Relaxed crystal structures

CeN (Fm-3m), relaxed in LDA:
{"group": "Fm-3m", "cell": {"a": 4.96}, "sites": [["Ce", "4a", 0, 0, 0], ["N", "4b", 0.5, 0.5, 0.5]]}
